Relaxed surfaces of VFeSb (F-43m)

Miller indices refer to the conventional cell with roughly a = 5.8 Å. A slab's termination, or an adsorbate's site, needn't be the most stable one. Unless it was free, the lattice is the bulk crystal's, which may come from another functional.

A (110) slab (5 Fe, 5 Sb and 5 V atoms, net moment 0.1 μB), relaxed in r2SCAN:
15
Lattice="4.1409 0 0 0 5.8561 0 0 0 22.8418" pbc="T T F"
Sb 0 3.044 7.019
V 0 0.076 7.347
Fe 2.07 1.455 7.29
V 2.07 2.899 9.259
Fe 0 4.333 9.309
Sb 2.07 5.82 9.345
Fe 2.07 1.423 11.421
Sb 0 2.895 11.421
V 0 5.813 11.421
Fe 0 4.333 13.533
Sb 2.07 5.82 13.497
V 2.07 2.899 13.583
V 0 0.076 15.494
Fe 2.07 1.455 15.552
Sb 0 3.044 15.822

A (100) slab (8 Fe, 8 Sb and 8 V atoms, net moment 0.4 μB), relaxed in r2SCAN:
24
Lattice="5.8561 0 0 0 5.8561 0 0 0 26.2722" pbc="T T F"
Fe 1.464 4.392 7.445
Sb 3.071 0.143 8.59
Sb 5.713 2.785 8.59
V 2.842 3.014 8.766
V 0.086 5.77 8.766
Fe 1.464 1.464 10.178
Fe 4.392 4.392 10.178
V 2.946 0.018 11.624
V 5.838 2.91 11.624
Sb 2.912 2.945 11.682
Sb 0.017 5.84 11.682
Fe 4.392 1.464 13.105
Fe 1.464 4.392 13.168
Sb 2.945 0.017 14.59
V 2.91 2.946 14.648
Sb 5.84 2.912 14.59
V 0.018 5.838 14.648
Fe 1.464 1.464 16.094
Fe 4.392 4.392 16.094
V 3.014 0.086 17.506
V 5.77 2.842 17.506
Sb 2.785 3.071 17.682
Sb 0.143 5.713 17.682
Fe 4.392 1.464 18.827

A (111) slab (4 Fe, 4 Sb and 4 V atoms, net moment 0.1 μB), relaxed in r2SCAN with the first 6 atoms held:
12
Lattice="4.1409 0 0 -2.0704 3.5861 0 0 0 26.3936" pbc="T T F"
Sb 2.07 1.195 10.661
Fe 0 0 11.506
V 0 2.391 12.352
Sb 0 0 14.042
Fe 0 2.391 14.887
V 2.07 1.195 15.733
Sb 0 2.391 7.196
Fe 2.07 1.195 8.127
V 0 0 8.911
Sb 0 2.391 17.441
Fe 2.07 1.195 18.305
V 0 0 19.046

A (331) slab (8 Fe, 8 Sb and 8 V atoms, net moment 0.2 μB), relaxed in r2SCAN with the first 10 atoms held:
24
Lattice="4.1409 0 0 2.0704 9.0249 0 0 0 24.6361" pbc="T T F"
Fe 2.07 8.075 10.303
V 4.141 6.65 10.639
Sb 4.141 3.8 11.31
Fe 2.07 2.375 11.646
V 4.141 0.95 11.982
Sb 2.07 7.125 12.654
Fe 4.141 5.7 12.99
V 2.07 4.275 13.326
Sb 2.07 1.425 13.997
Fe 0 0 14.333
Sb 4.141 2.857 7.115
Fe 2.07 1.4 7.633
V 4.141 0.084 8.053
Sb 2.07 6.276 8.447
Fe 4.141 4.762 8.933
V 2.07 3.353 9.2
Sb 2.07 0.475 9.994
V 4.141 7.639 14.719
Sb 4.141 4.75 15.376
Fe 2.07 3.308 15.711
V 4.141 1.931 15.94
Sb 2.07 8.316 16.885
Fe 4.141 6.732 16.961
V 2.07 5.413 17.209
